Relaxed structures from a DFT study of a Si dangling bond (backed by three Si) near the interface of HfO2 on Si(001)

They can include metastable forms and reference structures, such as a clean host or a free molecule. Learned potentials proposed many of the starting structures, and made any amorphous part.

A reaction's end (H5Hf39O90Si104, net moment 1 μB), relaxed in r2SCAN:
238
Lattice="10.8885 0 0 0 10.8885 0 -0.3885 -0.5417 31.6355" pbc="T T T"
O 1.343 9.351 0.156
O 1.203 4.149 0.27
Si 7.648 8.381 0.378
Si 0.169 10.476 0.398
Si 5.373 10.713 0.427
Si 2.414 3.07 0.536
Si 10.877 5.187 0.648
Si 7.458 3.177 0.729
Si 5.839 4.97 0.718
Si 2.404 8.218 0.682
Si 1.245 1.311 1.673
Si 9.337 9.473 1.691
Si 6.55 1.336 1.841
Si 9.314 4.022 1.922
Si 3.986 4.101 1.922
Si 6.707 6.792 1.89
Si 3.941 9.499 1.874
Si 1.151 6.745 1.962
Si 8.026 -0.021 3.107
Si 10.738 2.6 3.142
Si 2.563 0.014 3.171
Si 5.295 8.123 3.223
Si 10.641 8.149 3.198
Si 5.23 2.657 3.28
Si 2.598 5.44 3.266
Si 8.063 5.47 3.291
Si 9.368 1.3 4.539
Si 1.204 4.014 4.526
Si 1.17 9.521 4.517
Si 6.679 9.514 4.524
Si 3.887 1.313 4.624
Si 6.64 4.062 4.571
Si 3.925 6.802 4.618
Si 9.395 6.802 4.651
Si 5.304 -0.044 5.916
Si 10.713 -0.039 5.922
Si 2.538 2.694 5.95
Si 8.018 2.687 5.904
Si 5.282 5.415 5.95
Si 10.772 5.397 5.925
Si 2.533 8.167 5.917
Si 8.001 8.167 5.942
Si 1.176 1.33 7.288
Si 6.654 1.328 7.286
Si 9.382 4.049 7.266
Si 3.914 4.053 7.311
Si 1.217 6.772 7.304
Si 6.647 6.795 7.288
Si 3.924 9.499 7.271
Si 9.365 9.502 7.314
Si 2.564 -0.025 8.616
Si 10.726 2.701 8.648
Si 8.028 5.427 8.611
Si 5.269 8.135 8.643
Si 8.004 -0.026 8.674
Si 5.29 2.686 8.655
Si 2.571 5.419 8.686
Si 10.725 8.128 8.66
Si 3.9 1.321 10.004
Si 9.377 1.351 10.014
Si 1.193 4.045 10.037
Si 6.672 4.083 9.973
Si 3.949 6.777 10.038
Si 9.369 6.755 10.021
Si 1.227 9.501 9.986
Si 6.616 9.49 10.021
Si -0.116 -0.008 11.338
Si 8.031 2.752 11.344
Si 5.24 -0.035 11.378
Si 2.558 2.674 11.393
Si 5.319 5.397 11.377
Si 10.736 5.414 11.408
Si 7.963 8.089 11.361
Si 2.576 8.152 11.366
Si 6.594 1.43 12.625
Si 9.372 9.496 12.591
Si 3.953 4.029 12.724
Si 1.257 6.774 12.731
Si 1.208 1.322 12.795
Si 9.378 4.061 12.794
Si 6.64 6.728 12.804
Si 3.895 9.487 12.789
Si 8.001 0.047 13.806
Si -0.172 8.156 13.972
Si 5.288 2.698 14.135
Si 2.659 5.414 14.096
Si 5.237 8.088 14.136
Si 2.562 -0.027 14.198
Si -0.112 2.726 14.167
Si 8.009 5.371 14.207
Si 6.695 9.6 15.151
Si 9.253 1.322 15.3
Si 9.476 6.777 15.407
Si 1.327 4.088 15.514
Si 1.149 9.43 15.455
Si 3.979 1.31 15.569
Si 6.61 4.024 15.613
Si 3.948 6.722 15.63
Si 8.121 8.347 16.435
Si 10.336 -0.281 16.564
Si 1.996 7.588 16.604
Si 0.323 5.848 16.709
Si 5.569 -0.008 16.751
Si 7.702 2.296 16.79
Si 2.918 2.96 16.898
Si 5.152 5.203 17.108
O 9.19 9.487 17.201
O 6.657 1.111 17.329
O 6.986 7.654 17.329
O 4.031 4.024 17.575
O 10.584 0.438 18.025
H 8.404 2.838 17.98
O 5.019 9.902 17.963
O -0.092 5.346 18.186
O 2.353 2.318 18.293
O 5.733 5.765 18.535
Hf 5.972 8.012 19.03
H 1.955 6.87 19.119
H 1.786 6.167 19.327
Hf 9.23 10.231 19.308
O 7.716 8.989 19.408
Hf 0.991 1.395 19.468
O 3.903 7.92 19.546
O 1.661 10.282 19.53
Hf 3.669 10.004 19.695
O 10.567 2.832 19.803
O 8.561 6.153 19.848
O 8.084 0.898 19.884
O 4.337 1.062 19.925
O 5.973 3.021 20.03
Hf 10.085 4.85 19.973
Hf 3.942 3.149 20.209
O 10.112 8.738 20.304
Hf 6.811 4.961 20.441
O 2.462 4.499 20.5
O 5.482 9.729 20.619
O 8.488 3.775 20.664
O 6.505 7.139 20.747
O 10.48 0.374 20.787
Hf 6.248 0.881 20.776
O 4.791 5.067 21.04
O 2.079 1.938 21.083
Hf 3.313 6.619 21.119
Hf 8.374 7.853 21.173
Hf 9.201 2.005 21.388
O 0.342 5.293 21.529
Hf 0.852 9.584 21.483
O 1.516 7.664 21.62
O 2.943 10.077 21.627
O 7.608 9.91 21.887
O 7.299 1.94 22.186
O 4.051 2.871 22.244
Hf 1.647 3.806 22.289
O 4.397 7.68 22.301
O 9.127 6.349 22.416
O 6.882 4.951 22.489
O 5.236 0.463 22.646
O -0.235 2.831 22.566
Hf 3.192 0.867 22.748
Hf 5.685 9.112 22.747
O 10.166 8.741 22.85
O 3.024 5.443 22.923
Hf 0.149 6.772 23.002
Hf 5.003 4.533 23.218
O 7.406 7.97 23.243
O 1.066 -0.248 23.27
O 9.22 0.772 23.395
O 2.033 2.26 23.687
Hf 8.608 9.763 23.718
Hf 7.825 6.013 24.015
Hf 0.203 1.481 24.095
Hf 6.77 1.496 24.096
O 0.854 5.046 24.057
O 5.982 3.259 24.405
O 1.626 7.734 24.359
O 6.665 10.362 24.441
O 3.295 -0.252 24.497
O 5.715 6.001 24.509
O 4.958 8.592 24.748
O 9.926 6.663 24.84
Hf 2.61 5.999 24.946
O 3.655 4.244 25.084
O 8.54 4.426 25.21
Hf 1.654 9.581 25.272
O 0.246 2.866 25.544
O 5.116 1.344 25.588
O 8.863 9.623 25.706
O 0.721 0.405 25.802
O 7.99 1.522 25.761
Hf 10.509 4.809 25.768
O 7.643 7.049 25.84
Hf 4.784 10.279 25.892
Hf 5.667 7.261 26.097
Hf 4.376 3.003 26.406
O 1.405 5.661 26.545
O 3.655 6.832 26.489
Hf 9.402 7.777 26.573
O 0.344 8.711 26.739
Hf 7.792 3.297 26.845
O 3.055 9.487 26.789
O 5.933 4.198 26.894
O 6.226 9.203 27.048
Hf 8.007 -0.126 27.309
O 2.504 2.702 27.345
Hf 0.476 1.832 27.365
O 9.769 3.387 27.358
O 9.887 5.997 27.511
O 4.493 0.331 27.939
O 9.817 0.501 27.868
O 7.092 1.708 28.014
Hf 2.325 6.672 28.117
O 6.115 6.74 28.113
O 8.89 8.903 28.218
O 1.433 0.225 28.553
O 7.822 4.332 28.741
O 3.67 5.297 28.685
Hf -0.071 9.726 28.691
O 4.731 2.96 28.764
Hf 3.125 9.933 28.807
Hf 5.853 4.897 28.88
Hf 10.083 4.63 29.021
O 1.644 8.466 29.002
O 0.526 2.981 29.096
O 6.937 -0.434 29.187
Hf 2.503 3.627 29.158
O 1.194 5.373 29.181
Hf 6.373 8.486 29.178
Hf 5.632 1.173 29.277
O 4.391 8.459 29.254
O 7.497 7.358 30.487
O 10.212 10.238 30.52
O 4.439 -0.02 30.654
O 2.783 2.428 30.736
O 5.365 4.866 30.799
H 7.278 2.295 30.885
O 9.772 5.118 30.918
H 2.667 6.997 31.162
O 6.102 9.023 31.579

A reaction's end (H5Hf39O90Si104, net moment 1 μB), relaxed in r2SCAN:
238
Lattice="10.8885 0 0 0 10.8885 0 -0.3885 -0.5417 31.6355" pbc="T T T"
O 1.341 9.354 0.159
O 1.201 4.152 0.273
Si 7.647 8.385 0.382
Si 0.168 10.481 0.399
Si 5.371 10.716 0.43
Si 2.414 3.075 0.537
Si 10.877 5.191 0.65
Si 7.456 3.181 0.731
Si 5.837 4.975 0.72
Si 2.403 8.222 0.684
Si 1.245 1.316 1.673
Si 9.336 9.478 1.693
Si 6.548 1.34 1.842
Si 9.313 4.027 1.923
Si 3.984 4.106 1.924
Si 6.705 6.796 1.892
Si 3.939 9.502 1.876
Si 1.15 6.749 1.965
Si 8.025 -0.017 3.108
Si 10.737 2.604 3.142
Si 2.561 0.019 3.17
Si 5.293 8.127 3.225
Si 10.639 8.154 3.199
Si 5.229 2.661 3.281
Si 2.597 5.445 3.269
Si 8.061 5.473 3.291
Si 9.367 1.305 4.539
Si 1.202 4.017 4.527
Si 1.168 9.527 4.516
Si 6.677 9.518 4.525
Si 3.885 1.317 4.624
Si 6.639 4.066 4.571
Si 3.922 6.807 4.621
Si 9.393 6.805 4.652
Si 5.302 -0.039 5.916
Si 10.711 -0.035 5.923
Si 8.016 2.691 5.904
Si 10.769 5.4 5.926
Si 2.53 8.174 5.917
Si 7.998 8.17 5.943
Si 2.537 2.697 5.95
Si 5.281 5.419 5.95
Si 1.175 1.333 7.288
Si 6.651 1.334 7.285
Si 3.912 4.058 7.31
Si 9.379 4.053 7.267
Si 1.211 6.779 7.301
Si 6.646 6.797 7.289
Si 3.924 9.503 7.273
Si 9.362 9.506 7.314
Si 2.563 -0.02 8.618
Si 10.724 2.704 8.647
Si 8.025 5.429 8.615
Si 5.269 8.138 8.645
Si 8 -0.023 8.672
Si 5.287 2.691 8.655
Si 2.568 5.43 8.678
Si 10.718 8.13 8.661
Si 3.898 1.328 10.005
Si 9.372 1.353 10.012
Si 1.191 4.059 10.025
Si 6.667 4.086 9.977
Si 3.946 6.781 10.037
Si 9.359 6.759 10.028
Si 1.224 9.5 9.983
Si 6.615 9.495 10.023
Si -0.119 -0.011 11.332
Si 8.028 2.752 11.345
Si 5.238 -0.032 11.377
Si 2.558 2.697 11.381
Si 5.312 5.402 11.381
Si 10.734 5.416 11.405
Si 7.953 8.092 11.375
Si 2.574 8.154 11.366
Si 6.596 1.425 12.626
Si 9.382 9.489 12.599
Si 3.95 4.037 12.735
Si 1.264 6.766 12.729
Si 1.201 1.342 12.761
Si 9.374 4.064 12.79
Si 6.614 6.737 12.82
Si 3.888 9.496 12.786
Si 8.001 0.036 13.81
Si -0.152 8.144 13.983
Si 5.29 2.695 14.137
Si 2.652 5.411 14.112
Si 2.558 0.009 14.165
Si -0.12 2.715 14.155
Si 8.003 5.377 14.2
Si 5.204 8.1 14.165
Si 6.69 9.598 15.16
Si 9.243 1.323 15.299
Si 9.47 6.778 15.402
Si 1.12 9.51 15.385
Si 1.311 4.067 15.507
Si 3.973 1.308 15.565
Si 6.625 4.016 15.606
Si 3.929 6.707 15.667
Si 8.121 8.346 16.44
Si 10.333 -0.276 16.568
Si 0.243 5.771 16.719
Si 5.56 -0.011 16.754
Si 7.698 2.289 16.798
Si 2.919 2.955 16.895
Si 5.17 5.185 17.102
Si 2.132 7.11 17.18
O 9.195 9.485 17.203
O 6.644 1.11 17.334
O 6.989 7.649 17.334
O 4.066 3.987 17.561
H 1.901 8.399 17.874
O 10.581 0.44 18.029
H 8.398 2.826 17.989
O 5.01 9.897 17.965
O 10.647 5.22 18.156
O 2.345 2.335 18.297
H 2.56 6.164 18.27
O 5.736 5.755 18.533
Hf 5.974 8.011 19.035
Hf 9.225 10.232 19.316
O 7.714 8.987 19.407
Hf 0.988 1.402 19.471
O 1.663 10.303 19.545
O 3.911 7.922 19.574
Hf 3.671 10.01 19.706
O 10.554 2.818 19.831
O 8.077 0.897 19.893
O 4.322 1.071 19.929
O 8.55 6.152 19.865
O 5.965 3.019 20.037
Hf 10.065 4.836 19.996
Hf 3.929 3.17 20.202
O 10.108 8.738 20.305
Hf 6.809 4.962 20.448
O 2.466 4.548 20.489
O 5.486 9.745 20.624
O 8.475 3.766 20.677
O 10.478 0.367 20.795
Hf 6.237 0.908 20.778
O 6.498 7.146 20.755
O 4.798 5.069 21.046
O 2.077 1.965 21.08
Hf 3.324 6.623 21.122
Hf 8.374 7.852 21.18
Hf 9.203 1.996 21.404
O 0.343 5.285 21.543
Hf 0.852 9.583 21.483
O 1.514 7.649 21.572
O 2.944 10.076 21.636
O 7.622 9.897 21.889
O 7.298 1.943 22.197
O 4.041 2.886 22.239
Hf 1.653 3.816 22.288
O 4.402 7.678 22.32
O 9.131 6.348 22.421
O 6.883 4.952 22.498
O 5.235 0.474 22.65
O -0.234 2.835 22.576
Hf 3.193 0.873 22.748
Hf 5.692 9.114 22.748
O 3.026 5.448 22.927
O 10.178 8.74 22.852
Hf 0.155 6.769 22.998
Hf 5.002 4.538 23.222
O 1.069 -0.243 23.271
O 7.411 7.967 23.251
O 9.225 0.772 23.397
O 2.037 2.265 23.689
Hf 8.616 9.762 23.721
Hf 7.829 6.013 24.022
Hf 0.209 1.486 24.099
Hf 6.772 1.496 24.105
O 0.86 5.05 24.063
O 1.632 7.742 24.342
O 5.962 3.254 24.412
O 6.672 10.362 24.434
O 3.299 -0.244 24.499
O 5.72 6.001 24.517
O 9.932 6.663 24.842
O 4.965 8.596 24.753
Hf 2.614 6.008 24.948
O 3.655 4.253 25.087
O 8.544 4.424 25.216
Hf 1.657 9.586 25.269
O 0.253 2.87 25.549
O 5.128 1.339 25.603
O 8.864 9.624 25.71
O 0.727 0.407 25.805
O 7.995 1.524 25.766
Hf 10.515 4.812 25.771
O 7.65 7.048 25.847
Hf 4.784 10.278 25.898
Hf 5.673 7.263 26.1
Hf 4.387 3.01 26.399
O 1.409 5.672 26.547
O 3.66 6.841 26.491
Hf 9.409 7.778 26.574
O 0.35 8.714 26.737
O 3.056 9.492 26.792
Hf 7.802 3.297 26.855
O 5.943 4.199 26.897
O 6.232 9.205 27.052
Hf 8.013 -0.126 27.315
O 2.515 2.704 27.344
Hf 0.485 1.835 27.368
O 9.777 3.39 27.365
O 9.893 5.999 27.515
O 4.498 0.328 27.946
O 9.823 0.504 27.87
O 7.1 1.709 28.022
Hf 2.334 6.677 28.119
O 6.119 6.741 28.116
O 8.898 8.905 28.22
O 1.438 0.228 28.558
O 7.828 4.333 28.748
O 3.679 5.299 28.682
Hf -0.066 9.728 28.692
O 4.739 2.961 28.768
Hf 3.128 9.937 28.812
Hf 5.859 4.898 28.884
Hf 10.096 4.634 29.025
O 1.646 8.469 29.005
O 0.538 2.983 29.098
O 6.941 -0.435 29.193
Hf 2.514 3.628 29.157
O 1.204 5.376 29.184
Hf 6.373 8.487 29.18
Hf 5.638 1.174 29.281
O 4.39 8.456 29.255
O 7.498 7.361 30.491
O 10.213 10.242 30.52
O 4.437 -0.021 30.656
O 2.788 2.433 30.74
O 5.365 4.872 30.801
H 7.278 2.299 30.887
O 9.776 5.125 30.92
H 2.662 7 31.163
O 6.1 9.025 31.583

A reaction's end (H5Hf39O90Si104, net moment 1 μB), relaxed in r2SCAN:
238
Lattice="10.8885 0 0 0 10.8885 0 -0.3885 -0.5417 31.6355" pbc="T T T"
O 1.334 9.355 0.149
O 1.197 4.155 0.263
Si 7.64 8.387 0.368
Si 0.162 10.482 0.394
Si 5.365 10.721 0.419
Si 2.407 3.075 0.529
Si 10.871 5.192 0.643
Si 7.452 3.182 0.721
Si 5.832 4.975 0.712
Si 2.397 8.224 0.673
Si 1.239 1.315 1.667
Si 9.33 9.476 1.683
Si 6.545 1.341 1.833
Si 9.309 4.025 1.916
Si 3.98 4.104 1.914
Si 6.701 6.797 1.882
Si 3.934 9.503 1.865
Si 1.147 6.75 1.956
Si 8.02 -0.018 3.099
Si 10.732 2.603 3.135
Si 2.557 0.017 3.163
Si 5.288 8.126 3.215
Si 10.634 8.153 3.19
Si 5.225 2.66 3.272
Si 2.593 5.443 3.258
Si 8.057 5.473 3.283
Si 9.363 1.302 4.531
Si 1.199 4.016 4.518
Si 1.164 9.523 4.509
Si 6.673 9.516 4.515
Si 3.882 1.315 4.615
Si 6.636 4.064 4.563
Si 3.92 6.804 4.61
Si 9.391 6.804 4.643
Si 5.299 -0.042 5.907
Si 10.708 -0.037 5.914
Si 2.534 2.695 5.941
Si 8.013 2.688 5.895
Si 5.277 5.417 5.941
Si 10.767 5.398 5.916
Si 2.527 8.168 5.908
Si 7.995 8.169 5.933
Si 1.172 1.331 7.279
Si 6.65 1.329 7.277
Si 3.91 4.054 7.302
Si 9.378 4.05 7.256
Si 1.212 6.772 7.295
Si 6.643 6.795 7.279
Si 3.92 9.499 7.262
Si 9.361 9.503 7.305
Si 2.56 -0.025 8.606
Si 5.285 2.686 8.645
Si 10.721 2.702 8.638
Si 8.024 5.428 8.601
Si 5.265 8.135 8.634
Si 10.721 8.127 8.65
Si 7.999 -0.026 8.665
Si 2.566 5.418 8.677
Si 3.896 1.319 9.994
Si 9.373 1.351 10.004
Si 1.19 4.044 10.028
Si 6.669 4.082 9.962
Si 3.944 6.777 10.027
Si 9.365 6.754 10.011
Si 1.223 9.5 9.976
Si 6.612 9.49 10.012
Si -0.12 -0.01 11.326
Si 8.026 2.75 11.334
Si 5.236 -0.036 11.37
Si 2.554 2.67 11.383
Si 5.315 5.395 11.364
Si 10.732 5.413 11.398
Si 7.96 8.088 11.351
Si 2.572 8.152 11.355
Si 6.591 1.428 12.617
Si 9.368 9.496 12.581
Si 3.951 4.025 12.71
Si 1.254 6.775 12.72
Si 1.205 1.315 12.784
Si 9.374 4.058 12.783
Si 6.636 6.725 12.791
Si 3.892 9.485 12.78
Si 7.997 0.044 13.798
Si 10.713 8.158 13.962
Si 5.284 2.696 14.126
Si 2.659 5.412 14.078
Si 5.236 8.085 14.124
Si 2.557 -0.033 14.193
Si -0.116 2.718 14.152
Si 8.003 5.369 14.194
Si 6.692 9.596 15.145
Si 9.253 1.315 15.291
Si 9.47 6.778 15.389
Si 1.328 4.08 15.489
Si 1.148 9.42 15.456
Si 3.975 1.308 15.56
Si 6.609 4.02 15.604
Si 3.951 6.713 15.612
Si 8.119 8.346 16.431
Si 1.995 7.562 16.583
Si 10.334 10.602 16.561
Si 5.564 -0.009 16.743
Si 0.311 5.828 16.678
Si 7.7 2.291 16.781
Si 2.914 2.962 16.884
Si 5.151 5.2 17.097
O 9.187 9.484 17.2
O 6.653 1.107 17.32
O 6.984 7.656 17.328
O 4.028 4.023 17.563
O 10.573 0.442 18.021
H 8.4 2.833 17.971
O 5.009 9.903 17.957
O -0.133 5.31 18.139
O 2.337 2.329 18.278
O 5.727 5.767 18.524
H 1.632 6.905 19.002
Hf 5.958 8.019 19.019
Hf 9.218 10.242 19.307
O 7.701 9.003 19.403
Hf 0.982 1.408 19.458
O 3.88 7.915 19.535
O 1.651 10.296 19.531
H 1.242 7.04 19.627
Hf 3.658 10.015 19.691
O 10.561 2.843 19.797
O 8.072 0.911 19.877
O 4.321 1.078 19.912
O 8.567 6.172 19.85
O 5.958 3.035 20.025
Hf 10.088 4.864 19.951
Hf 3.926 3.179 20.199
O 10.1 8.754 20.313
Hf 6.806 4.976 20.433
O 2.456 4.558 20.476
O 8.484 3.792 20.643
O 5.466 9.739 20.614
O 6.496 7.146 20.731
O 10.47 0.392 20.784
Hf 6.233 0.902 20.767
O 4.786 5.085 21.036
O 2.072 1.977 21.066
Hf 3.302 6.635 21.111
Hf 8.358 7.866 21.17
Hf 9.191 2.025 21.378
O 0.327 5.321 21.522
Hf 0.84 9.612 21.491
O 2.934 10.101 21.625
O 1.512 7.694 21.654
O 7.592 9.93 21.884
O 7.29 1.961 22.174
O 4.036 2.898 22.233
Hf 1.634 3.837 22.273
O 4.395 7.688 22.294
O 9.115 6.377 22.423
O 6.877 4.972 22.481
O 5.224 0.489 22.637
O -0.249 2.856 22.557
Hf 3.18 0.894 22.742
Hf 5.669 9.133 22.744
O 3.012 5.459 22.92
O 10.16 8.77 22.863
Hf 0.136 6.795 23.008
Hf 4.995 4.554 23.21
O 7.388 7.99 23.237
O 1.06 -0.214 23.263
O 9.206 0.795 23.392
O 2.019 2.291 23.674
Hf 8.593 9.785 23.715
Hf 7.812 6.032 24.014
Hf 0.191 1.51 24.088
Hf 6.764 1.518 24.086
O 0.842 5.067 24.053
O 5.98 3.281 24.388
O 1.617 7.753 24.369
O 6.646 10.384 24.437
O 3.284 -0.223 24.492
O 5.703 6.022 24.504
O 4.94 8.613 24.742
O 9.916 6.682 24.844
Hf 2.601 6.015 24.944
O 3.649 4.261 25.082
O 8.529 4.445 25.208
Hf 1.644 9.603 25.272
O 0.237 2.888 25.541
O 5.107 1.371 25.582
O 8.844 9.642 25.703
O 0.707 0.427 25.794
O 7.978 1.541 25.757
Hf 10.499 4.83 25.767
O 7.631 7.069 25.836
Hf 4.776 10.304 25.884
Hf 5.653 7.283 26.092
Hf 4.361 3.021 26.409
O 1.396 5.677 26.543
O 3.645 6.848 26.488
Hf 9.389 7.797 26.571
O 0.329 8.736 26.735
Hf 7.781 3.313 26.84
O 3.046 9.508 26.782
O 5.923 4.214 26.889
O 6.213 9.223 27.042
Hf 7.996 -0.108 27.307
O 2.491 2.72 27.343
Hf 0.464 1.851 27.361
O 9.758 3.406 27.354
O 9.877 6.017 27.509
O 4.481 0.351 27.933
O 9.805 0.52 27.866
O 7.081 1.726 28.012
Hf 2.316 6.688 28.116
O 6.103 6.757 28.106
O 8.876 8.922 28.216
O 1.423 0.242 28.546
O 7.812 4.349 28.737
O 3.66 5.312 28.683
Hf -0.081 9.744 28.685
O 4.719 2.977 28.758
Hf 3.115 9.95 28.801
Hf 5.843 4.914 28.875
Hf 10.071 4.648 29.018
O 1.634 8.484 28.995
O 0.514 2.998 29.093
O 6.924 -0.417 29.183
Hf 2.49 3.643 29.157
O 1.183 5.39 29.18
O 4.38 8.474 29.246
Hf 6.363 8.502 29.172
Hf 5.621 1.191 29.273
O 7.487 7.365 30.476
O 10.204 10.251 30.517
O 4.43 -0.009 30.649
O 2.775 2.434 30.728
O 5.357 4.875 30.794
H 7.273 2.301 30.877
O 9.763 5.127 30.917
H 2.659 7.004 31.152
O 6.094 9.03 31.569

A reaction's end (H5Hf39O90Si104, net moment 1 μB), relaxed in r2SCAN:
238
Lattice="10.8885 0 0 0 10.8885 0 -0.3885 -0.5417 31.6355" pbc="T T T"
O 1.33 9.358 0.15
O 1.191 4.157 0.264
Si 7.637 8.39 0.372
Si 0.158 10.487 0.391
Si 5.359 10.72 0.419
Si 2.404 3.08 0.531
Si 10.867 5.197 0.641
Si 7.445 3.186 0.723
Si 5.827 4.981 0.711
Si 2.392 8.227 0.675
Si 1.234 1.321 1.666
Si 9.325 9.485 1.683
Si 6.536 1.345 1.832
Si 9.302 4.033 1.914
Si 3.974 4.113 1.916
Si 6.694 6.802 1.884
Si 3.928 9.508 1.867
Si 1.139 6.755 1.957
Si 8.013 -0.011 3.099
Si 10.725 2.611 3.134
Si 2.55 0.024 3.163
Si 5.282 8.132 3.216
Si 10.627 8.16 3.191
Si 5.217 2.666 3.272
Si 2.586 5.451 3.261
Si 8.05 5.479 3.283
Si 9.354 1.312 4.531
Si 1.19 4.024 4.519
Si 1.156 9.532 4.509
Si 6.665 9.524 4.516
Si 3.873 1.324 4.616
Si 6.627 4.072 4.563
Si 3.911 6.814 4.612
Si 9.381 6.812 4.644
Si 5.289 -0.033 5.908
Si 10.698 -0.028 5.914
Si 2.524 2.704 5.942
Si 8.004 2.697 5.896
Si 5.268 5.425 5.942
Si 10.757 5.408 5.918
Si 2.519 8.178 5.91
Si 7.986 8.177 5.934
Si 1.161 1.341 7.28
Si 6.638 1.34 7.277
Si 3.899 4.064 7.303
Si 9.366 4.061 7.259
Si 1.202 6.784 7.295
Si 6.631 6.806 7.28
Si 3.909 9.511 7.265
Si 9.35 9.513 7.304
Si 2.548 -0.013 8.611
Si 5.274 2.697 8.648
Si 10.709 2.711 8.64
Si 8.012 5.439 8.604
Si 5.253 8.146 8.636
Si 10.711 8.14 8.649
Si 7.987 -0.016 8.664
Si 2.554 5.429 8.675
Si 3.883 1.333 9.999
Si 9.358 1.361 10.006
Si 1.177 4.056 10.027
Si 6.655 4.095 9.965
Si 3.928 6.789 10.028
Si 9.356 6.768 10.011
Si 1.207 9.514 9.98
Si 6.601 9.503 10.012
Si -0.136 0.004 11.334
Si 8.013 2.761 11.335
Si 5.223 -0.024 11.37
Si 2.54 2.689 11.387
Si 5.297 5.409 11.366
Si 10.72 5.424 11.398
Si 7.952 8.104 11.35
Si 2.554 8.163 11.358
Si 6.576 1.441 12.617
Si 9.352 9.509 12.592
Si 3.932 4.044 12.72
Si 1.24 6.78 12.725
Si 1.187 1.342 12.788
Si 9.363 4.069 12.782
Si 6.62 6.744 12.783
Si 3.878 9.496 12.777
Si 7.982 0.065 13.805
Si 10.695 8.155 13.968
Si 5.264 2.707 14.127
Si 2.646 5.426 14.095
Si 5.22 8.095 14.121
Si 2.541 -0.014 14.181
Si -0.129 2.75 14.17
Si 7.978 5.375 14.18
Si 6.655 9.625 15.138
Si 9.227 1.349 15.298
Si 9.415 6.794 15.385
Si 1.105 9.463 15.428
Si 1.306 4.126 15.524
Si 3.945 1.328 15.561
Si 6.585 4.035 15.599
Si 3.939 6.729 15.618
Si 8.078 8.377 16.419
Si 10.304 -0.258 16.551
Si 5.532 0.007 16.745
Si 0.253 5.922 16.728
Si 1.954 7.668 16.662
Si 7.667 2.309 16.786
Si 2.897 2.988 16.896
Si 5.14 5.218 17.1
H 0.269 7.599 17.188
O 9.143 9.523 17.182
O 6.62 1.124 17.325
O 6.955 7.672 17.32
O 4.023 4.038 17.571
O 10.576 0.439 18.019
H 8.364 2.854 17.977
O 4.984 9.908 17.956
H 2.262 8.017 18.062
O -0.024 5.353 18.209
O 2.346 2.339 18.293
O 5.733 5.768 18.527
Hf 5.964 8.01 19.033
Hf 9.217 10.238 19.3
O 7.709 8.988 19.4
Hf 0.985 1.404 19.459
O 1.662 10.302 19.533
O 3.9 7.899 19.576
Hf 3.666 10.01 19.7
O 10.559 2.837 19.791
O 8.574 6.156 19.835
O 8.075 0.905 19.876
O 4.317 1.071 19.93
O 5.963 3.022 20.023
Hf 10.102 4.857 19.972
Hf 3.928 3.179 20.196
O 10.106 8.75 20.296
Hf 6.82 4.964 20.436
O 2.47 4.567 20.48
O 5.481 9.736 20.613
O 8.492 3.782 20.657
O 6.512 7.134 20.74
O 10.477 0.381 20.781
Hf 6.236 0.908 20.766
O 4.806 5.069 21.044
O 2.074 1.976 21.067
Hf 3.329 6.626 21.134
Hf 8.378 7.858 21.165
Hf 9.202 2.013 21.381
O 0.339 5.286 21.541
Hf 0.848 9.588 21.472
O 1.512 7.654 21.572
O 2.94 10.079 21.63
O 7.619 9.907 21.879
O 7.299 1.951 22.177
O 4.037 2.892 22.233
Hf 1.656 3.819 22.282
O 4.414 7.679 22.324
O 9.132 6.358 22.409
O 6.892 4.955 22.487
O 5.236 0.48 22.638
O -0.232 2.836 22.558
Hf 3.192 0.879 22.738
Hf 5.694 9.125 22.746
O 10.177 8.747 22.843
O 3.029 5.447 22.928
Hf 0.155 6.776 22.995
Hf 5.011 4.54 23.216
O 7.411 7.975 23.24
O 1.064 -0.237 23.26
O 9.215 0.783 23.392
O 2.034 2.269 23.68
Hf 8.616 9.768 23.71
Hf 7.831 6.021 24.011
Hf 0.203 1.491 24.087
Hf 6.78 1.501 24.089
O 0.859 5.053 24.056
O 1.633 7.743 24.339
O 5.983 3.261 24.396
O 6.67 10.368 24.425
O 3.298 -0.239 24.487
O 5.722 6.006 24.508
O 4.964 8.604 24.747
O 9.931 6.67 24.833
Hf 2.615 6.007 24.945
O 3.661 4.253 25.086
O 8.543 4.433 25.207
Hf 1.655 9.591 25.261
O 0.248 2.874 25.538
O 5.127 1.35 25.588
O 8.862 9.631 25.7
O 0.725 0.414 25.794
O 7.993 1.528 25.759
Hf 10.513 4.818 25.764
O 7.649 7.058 25.836
Hf 4.782 10.288 25.889
Hf 5.672 7.27 26.091
Hf 4.38 3.008 26.403
O 1.408 5.674 26.543
O 3.659 6.846 26.485
Hf 9.407 7.786 26.566
O 0.348 8.721 26.727
Hf 7.797 3.302 26.843
O 3.053 9.502 26.782
O 5.937 4.201 26.89
O 6.229 9.213 27.044
Hf 8.009 -0.12 27.305
O 2.507 2.708 27.34
Hf 0.479 1.841 27.359
O 9.773 3.396 27.354
O 9.891 6.006 27.506
O 4.494 0.339 27.935
O 9.819 0.51 27.861
O 7.096 1.714 28.013
Hf 2.333 6.684 28.115
O 6.118 6.747 28.106
O 8.896 8.912 28.211
O 1.434 0.235 28.548
O 7.825 4.339 28.738
O 3.675 5.304 28.675
Hf -0.07 9.735 28.685
O 4.733 2.966 28.761
Hf 3.124 9.945 28.803
Hf 5.856 4.904 28.875
Hf 10.089 4.641 29.016
O 1.642 8.477 28.996
O 0.53 2.991 29.09
O 6.936 -0.429 29.186
Hf 2.506 3.636 29.152
O 1.199 5.384 29.179
O 4.382 8.458 29.239
Hf 6.365 8.493 29.172
Hf 5.635 1.18 29.273
O 7.489 7.367 30.482
O 10.207 10.251 30.511
O 4.427 -0.019 30.642
O 2.779 2.439 30.733
O 5.36 4.877 30.792
H 7.266 2.305 30.878
O 9.768 5.131 30.91
H 2.656 7.006 31.156
O 6.088 9.029 31.572
